Relaxed structures: P-43m Cu3TaSe4(110) on I-42d CuGaS2(101)

2 cells of Cu3TaSe4(110) on 3 of CuGaS2(101), with [1-1-1] along [1-3-1]; the film is strained by +4.4% and +0.1% in the plane and −1.1% along its normal. The learned potential PET-MAD placed the film on the substrate, for up to three pairs of terminations. DFT then relaxed up to 6 Å on each side of the interface, with the rest of the substrate held and the rest of the film rigid, and the same atoms of each slab alone.

The interface (60 Cu, 30 Ga, 60 S, 40 Se and 10 Ta atoms), relaxed in r2SCAN+rVV10:
200
Lattice="7.9583 5.8653 0 -7.9583 5.8653 0 0 0 57.6" pbc="T T F"
S -1.647 1.563 7.06
S -4.299 7.428 7.06
S 1.006 7.428 7.06
Cu -0.073 0.267 7.614
Cu -2.726 6.132 7.614
Cu 2.58 6.132 7.614
Cu -0.305 2.854 8.266
Cu -2.958 8.719 8.266
Cu 2.348 8.719 8.266
S -6.537 4.95 8.566
S -1.231 4.95 8.566
S 4.074 4.95 8.566
Ga -5.22 6.821 9.017
Ga 0.085 6.821 9.017
Ga 5.391 6.821 9.017
S 1.361 2.685 9.723
S -1.292 8.55 9.723
S 4.013 8.55 9.723
Ga -2.66 4.486 10.312
Ga 2.645 4.486 10.312
Ga -0.008 10.351 10.312
S -3.987 6.245 10.896
S 1.318 6.245 10.896
S 6.624 6.245 10.896
Cu 0.001 2.138 11.474
Cu -2.652 8.004 11.474
Cu 2.654 8.004 11.474
S -1.324 3.899 12.073
S 3.982 3.899 12.073
S 1.329 9.764 12.073
Cu -5.306 5.665 12.665
Cu 0 5.665 12.665
Cu 5.306 5.665 12.665
S 1.326 1.565 13.254
S -1.326 7.43 13.254
S 3.979 7.43 13.254
Ga -2.653 3.332 13.847
Ga 2.653 3.332 13.847
Ga 0 9.197 13.847
S -3.982 5.098 14.439
S 1.324 5.098 14.439
S 6.629 5.098 14.439
Ga 0 0.999 15.03
Ga -2.653 6.865 15.03
Ga 2.653 6.865 15.03
S -1.326 2.767 15.624
S -3.979 8.632 15.624
S 1.326 8.632 15.624
Cu -5.306 4.532 16.213
Cu 0 4.532 16.213
Cu 5.306 4.532 16.213
S -6.629 6.298 16.805
S -1.324 6.298 16.805
S 3.982 6.298 16.805
Cu -2.653 2.199 17.396
Cu 2.653 2.199 17.396
Cu 0 8.065 17.396
S -3.979 3.964 17.986
S 1.326 3.964 17.986
S -1.326 9.83 17.986
Ga -2.653 5.732 18.579
Ga 2.653 5.732 18.579
Ga 0 11.597 18.579
S -1.329 1.633 19.171
S -3.982 7.498 19.171
S 1.324 7.498 19.171
Ga 0 3.399 19.762
Ga -2.653 9.264 19.762
Ga 2.653 9.264 19.762
S -6.632 5.166 20.356
S -1.326 5.166 20.356
S 3.979 5.166 20.356
Cu -5.306 6.931 20.945
Cu 0 6.932 20.945
Cu 5.306 6.931 20.945
S 1.329 2.832 21.537
S -1.324 8.698 21.537
S 3.982 8.698 21.537
Cu -2.653 4.599 22.128
Cu 2.653 4.599 22.128
Cu 0 10.464 22.128
S -3.979 6.364 22.718
S 1.326 6.364 22.718
S 6.632 6.364 22.718
Ga 0 2.266 23.311
Ga -2.653 8.131 23.311
Ga 2.653 8.131 23.311
S -1.329 4.032 23.903
S 3.977 4.032 23.903
S 1.324 9.898 23.903
Ga -5.298 5.798 24.463
Ga 0.02 5.792 24.527
Ga 5.308 5.788 24.495
S 1.353 1.697 25.058
S -1.321 7.554 25.093
S 3.972 7.558 25.105
Cu -2.615 3.433 25.729
Cu 2.632 3.493 25.683
Cu -0.004 9.326 25.672
S -3.959 5.247 26.208
S 6.599 5.204 26.282
S 1.332 5.254 26.337
Cu 0.105 0.989 26.812
Cu -2.568 6.96 26.922
Cu 2.661 7.039 26.947
S -1.067 2.892 27.327
S -3.98 8.7 27.4
S 1.285 8.8 27.481
Ga 5.238 4.634 28.048
Ga -5.352 4.746 27.96
Ga 0.017 4.791 28.205
Ga -2.956 2.41 28.35
S -6.725 6.344 28.695
S 3.944 6.393 28.741
S -1.343 6.492 28.795
Ga 2.564 2.261 29.101
Ga -0.147 8.353 29.244
S -3.592 4.271 29.366
S 1.434 4.061 29.853
S -1.528 10.043 29.931
Cu -4.654 3.485 31.04
Se 1.534 7.826 31.025
Cu 4.674 3.762 31.29
Se -4.549 7.631 31.296
Ta 1.931 3.598 32.529
Se -0.21 4.823 32.703
Se 3.725 5.244 32.92
Se -4.209 4.677 33.021
Cu -6.008 6.303 32.965
Ta 1.624 9.317 33.013
Se -0.141 10.933 32.975
Cu 1.544 6.391 33.053
Se 1.826 2.208 34.602
Cu -0.18 3.575 34.73
Cu 3.735 3.653 34.744
Se -2.198 2.055 34.847
Se -2.279 7.971 34.808
Cu -0.319 9.417 34.873
Cu -4.314 3.288 34.969
Se 1.59 7.854 34.98
Ta -2.244 3.521 36.798
Se -4.223 4.958 36.799
Se -0.276 4.974 36.798
Se 3.735 4.958 36.799
Cu -2.258 6.452 36.801
Cu 5.7 6.452 36.801
Ta -2.244 9.386 36.798
Se -0.276 10.839 36.798
Se -2.24 2.074 38.771
Se 1.74 2.072 38.757
Cu -4.228 3.509 38.767
Cu -0.247 3.509 38.757
Cu 3.73 3.509 38.767
Se -2.24 7.94 38.771
Se 1.74 7.937 38.757
Cu -0.247 9.375 38.757
Ta 1.735 3.521 40.728
Se -4.255 4.974 40.728
Se -0.244 4.958 40.729
Se 3.703 4.974 40.728
Cu -6.237 6.452 40.732
Cu 1.721 6.452 40.732
Ta 1.735 9.386 40.728
Se -0.244 10.823 40.729
Se -2.239 2.072 42.688
Se 1.739 2.074 42.701
Cu -4.227 3.509 42.687
Cu -0.249 3.509 42.698
Cu 3.732 3.509 42.687
Se -2.239 7.937 42.688
Se 1.74 7.94 42.701
Cu -0.249 9.374 42.698
Ta -2.244 3.521 44.659
Se -4.223 4.958 44.66
Se -0.276 4.974 44.659
Se 3.735 4.958 44.66
Cu -2.258 6.452 44.662
Cu 5.7 6.452 44.662
Ta -2.244 9.386 44.659
Se -0.276 10.839 44.659
Se -2.247 2.073 46.629
Se 1.683 2.087 46.639
Cu -4.268 3.45 46.582
Cu 3.69 3.45 46.582
Cu -0.277 3.569 46.646
Se -2.247 7.938 46.629
Se 1.683 7.953 46.639
Cu -0.277 9.434 46.646
Se -4.2 4.96 48.491
Se 3.758 4.96 48.491
Ta 1.724 3.509 48.633
Se -0.194 4.964 48.638
Cu -6.195 6.433 48.569
Cu 1.763 6.433 48.569
Ta 1.724 9.374 48.633
Se -0.194 10.829 48.638
Cu -4.119 3.282 50.104
Cu 3.839 3.282 50.104
Se 1.985 1.983 50.556
Se 1.985 7.848 50.556

The strained slab of P-43m Cu3TaSe4(110) alone (30 Cu, 40 Se and 10 Ta atoms), relaxed in r2SCAN+rVV10:
80
Lattice="7.9583 5.8653 0 -7.9583 5.8653 0 0 0 33.6" pbc="T T F"
Se 1.944 2.027 6.976
Se 1.944 7.892 6.976
Cu -4.15 3.338 7.394
Cu 3.808 3.338 7.394
Ta 1.739 3.525 8.923
Se -0.183 4.976 8.876
Ta 1.739 9.391 8.923
Se -0.183 10.841 8.876
Se -4.188 4.99 9.029
Se 3.771 4.99 9.029
Cu -6.187 6.459 8.961
Cu 1.771 6.459 8.961
Se -2.241 2.095 10.902
Se 1.695 2.097 10.914
Cu -4.267 3.484 10.934
Cu 3.692 3.484 10.934
Cu -0.263 3.584 10.87
Se -2.241 7.96 10.902
Se 1.695 7.962 10.914
Cu -0.263 9.45 10.87
Ta -2.24 3.541 12.869
Se -4.22 4.978 12.87
Se -0.273 4.994 12.869
Se 3.738 4.978 12.87
Cu -2.255 6.473 12.873
Cu 5.703 6.473 12.873
Ta -2.24 9.406 12.869
Se -0.273 10.86 12.869
Se -2.236 2.094 14.842
Se 1.744 2.092 14.829
Cu -4.225 3.529 14.839
Cu -0.244 3.53 14.828
Cu 3.734 3.529 14.839
Se -2.236 7.96 14.842
Se 1.744 7.957 14.829
Cu -0.244 9.395 14.828
Ta 1.739 3.541 16.8
Se -4.252 4.994 16.8
Se -0.241 4.978 16.801
Se 3.706 4.994 16.8
Cu -6.234 6.473 16.803
Cu 1.724 6.473 16.803
Ta 1.739 9.406 16.8
Se -0.241 10.844 16.801
Se -2.236 2.092 18.759
Se 1.743 2.094 18.773
Cu -4.223 3.53 18.759
Cu -0.246 3.529 18.769
Cu 3.735 3.53 18.759
Se -2.236 7.958 18.759
Se 1.743 7.96 18.773
Cu -0.246 9.394 18.769
Ta -2.24 3.541 20.73
Se -4.22 4.978 20.731
Se -0.273 4.994 20.73
Se 3.738 4.978 20.731
Cu -2.255 6.473 20.733
Cu 5.703 6.473 20.733
Ta -2.24 9.406 20.73
Se -0.273 10.86 20.73
Se -2.243 2.093 22.701
Se 1.687 2.108 22.71
Cu -4.265 3.47 22.653
Cu 3.693 3.47 22.653
Cu -0.274 3.589 22.717
Se -2.243 7.958 22.701
Se 1.687 7.973 22.71
Cu -0.274 9.454 22.717
Se -4.197 4.98 24.563
Se 3.761 4.98 24.563
Cu -6.192 6.454 24.641
Cu 1.766 6.454 24.641
Ta 1.728 3.529 24.704
Se -0.19 4.984 24.709
Ta 1.728 9.395 24.704
Se -0.191 10.85 24.709
Cu -4.116 3.302 26.176
Cu 3.843 3.302 26.176
Se 1.988 2.003 26.627
Se 1.988 7.868 26.627

The interface (60 Cu, 30 Ga, 60 S, 40 Se and 10 Ta atoms), relaxed in r2SCAN+rVV10:
200
Lattice="7.9583 5.8653 0 -7.9583 5.8653 0 0 0 57.6" pbc="T T F"
S -6.631 5.031 7.013
S -1.326 5.031 7.013
S 3.98 5.031 7.013
S 1.266 2.735 8
S -1.387 8.601 8
S 3.919 8.601 8
Ga -5.686 6.636 8.138
Ga -0.381 6.636 8.138
Ga 4.925 6.636 8.138
Ga -2.661 4.394 8.692
Ga 2.645 4.394 8.692
Ga -0.008 10.259 8.692
S -3.904 6.236 9.421
S 1.401 6.236 9.421
S 6.707 6.236 9.421
Cu 0.099 2.175 9.881
Cu -2.554 8.04 9.881
Cu 2.752 8.04 9.881
S -1.339 3.873 10.522
S 3.967 3.873 10.522
S 1.314 9.738 10.522
Cu -5.339 5.646 11.103
Cu -0.033 5.646 11.103
Cu 5.272 5.646 11.103
S 1.327 1.569 11.715
S -1.326 7.435 11.715
S 3.98 7.435 11.715
Ga -2.653 3.332 12.305
Ga 2.653 3.332 12.305
Ga 0 9.197 12.305
S -3.982 5.098 12.896
S 1.324 5.098 12.896
S 6.629 5.098 12.896
Ga 0 0.999 13.487
Ga -2.653 6.865 13.487
Ga 2.653 6.865 13.487
S -1.326 2.767 14.081
S -3.979 8.632 14.081
S 1.326 8.632 14.081
Cu -5.306 4.532 14.67
Cu 0 4.532 14.67
Cu 5.306 4.532 14.67
S -6.629 6.298 15.262
S -1.324 6.298 15.262
S 3.982 6.298 15.262
Cu -2.653 2.199 15.853
Cu 2.653 2.199 15.853
Cu 0 8.065 15.853
S -3.979 3.964 16.443
S 1.326 3.964 16.443
S -1.326 9.83 16.443
Ga -2.653 5.732 17.036
Ga 2.653 5.732 17.036
Ga 0 11.597 17.036
S -1.329 1.633 17.628
S -3.982 7.498 17.628
S 1.324 7.498 17.628
Ga 0 3.399 18.219
Ga -2.653 9.264 18.219
Ga 2.653 9.264 18.219
S -6.632 5.166 18.813
S -1.326 5.166 18.813
S 3.979 5.166 18.813
Cu -5.306 6.931 19.402
Cu 0 6.932 19.402
Cu 5.306 6.931 19.402
S 1.329 2.832 19.994
S -1.324 8.698 19.994
S 3.982 8.698 19.994
Cu -2.653 4.599 20.585
Cu 2.653 4.599 20.585
Cu 0 10.464 20.585
S -3.979 6.364 21.174
S 1.326 6.364 21.174
S 6.632 6.364 21.174
Ga 0 2.266 21.768
Ga -2.653 8.131 21.768
Ga 2.653 8.131 21.768
S -1.329 4.032 22.36
S 3.977 4.032 22.36
S 1.324 9.898 22.36
Ga -5.306 5.798 22.951
Ga 0 5.798 22.951
Ga 5.306 5.799 22.951
S 1.326 1.701 23.545
S -1.326 7.566 23.545
S 3.979 7.566 23.545
Cu -2.653 3.466 24.134
Cu 2.653 3.466 24.134
Cu 0 9.331 24.134
S 1.322 5.225 24.739
S 6.647 5.225 24.709
S -3.951 5.25 24.716
Cu -0.014 1.148 25.321
Cu 2.658 6.982 25.307
Cu -2.612 6.994 25.351
S 1.383 8.799 25.817
S -1.348 2.908 25.913
S -4.002 8.722 25.929
Ga 0.001 4.63 26.517
Ga 5.301 4.629 26.453
Ga -5.261 4.684 26.497
S 4.054 6.438 27.014
S -6.654 6.409 27.093
S -1.282 6.434 27.142
Ga 0.101 8.197 27.597
Ga -2.607 2.34 27.766
Ga 2.689 2.253 27.756
S -1.304 9.924 28.22
S 1.36 4.063 28.317
S -3.924 4.22 28.308
Cu 2.408 5.995 28.414
Cu -0.017 0.079 28.845
Cu -2.682 6.072 28.875
S 1.599 7.894 29.227
Cu -2.65 8.753 29.417
S -1.536 1.615 29.54
Cu -0.185 3.312 29.73
S -4.303 7.444 29.721
Cu 2.204 10.081 29.677
Cu 0.728 6.714 30.779
Se -1.08 5.213 30.92
Cu -6.01 6.72 31.004
Se 0.385 10.761 31.077
Ta -0.287 0.666 32.84
Se -2.37 1.897 32.827
Se 1.527 2.306 32.91
Cu -0.632 3.574 32.876
Se 1.523 7.71 32.883
Ta -0.615 6.509 32.972
Se -2.37 8.153 33.059
Cu -0.247 9.363 33.113
Cu -6.366 6.643 34.843
Se -0.555 5.008 34.902
Se -4.435 5.121 34.865
Se 3.555 5.085 34.896
Cu 1.474 6.39 34.917
Cu 5.589 6.526 34.871
Cu -2.473 6.57 34.926
Se -0.331 11.03 34.879
Se -2.462 2.134 36.851
Se 1.55 2.118 36.852
Cu -4.444 3.612 36.855
Cu 3.515 3.612 36.855
Ta -4.429 6.546 36.851
Ta 3.529 6.546 36.851
Se -2.462 7.999 36.851
Se 1.55 7.983 36.852
Se -4.425 5.099 38.824
Se -0.445 5.097 38.811
Se 3.533 5.099 38.824
Cu -6.413 6.534 38.821
Cu -2.433 6.534 38.81
Cu 1.545 6.534 38.821
Cu 5.526 6.534 38.81
Se -0.445 10.962 38.811
Ta -0.45 0.68 40.782
Se -2.429 2.118 40.783
Se 1.518 2.134 40.782
Cu -0.464 3.612 40.785
Ta -0.45 6.546 40.782
Se -2.429 7.983 40.783
Se 1.518 7.999 40.782
Cu -0.464 9.477 40.785
Se -4.424 5.097 42.741
Se 3.534 5.097 42.741
Cu -6.412 6.534 42.741
Cu 1.547 6.534 42.741
Se -0.446 5.099 42.755
Cu -2.434 6.534 42.751
Cu 5.524 6.534 42.751
Se -0.446 10.964 42.755
Se -2.462 2.134 44.712
Se 1.55 2.118 44.713
Cu -4.444 3.612 44.716
Cu 3.515 3.612 44.716
Ta -4.429 6.546 44.712
Ta 3.529 6.546 44.712
Se -2.462 7.999 44.712
Se 1.55 7.983 44.713
Cu -6.454 6.475 46.635
Cu 1.505 6.475 46.635
Se -4.432 5.098 46.683
Se -0.502 5.112 46.692
Se 3.526 5.098 46.683
Cu -2.462 6.594 46.699
Cu 5.496 6.594 46.699
Se -0.502 10.978 46.692
Se 1.573 2.12 48.545
Se 1.573 7.985 48.545
Cu -0.422 3.593 48.623
Cu -0.422 9.458 48.623
Ta -0.461 0.668 48.686
Se -2.379 2.123 48.691
Ta -0.461 6.534 48.686
Se -2.379 7.989 48.691
Cu -6.304 6.307 50.158
Cu 1.654 6.307 50.158
Se -0.2 5.008 50.609
Se -0.2 10.873 50.609
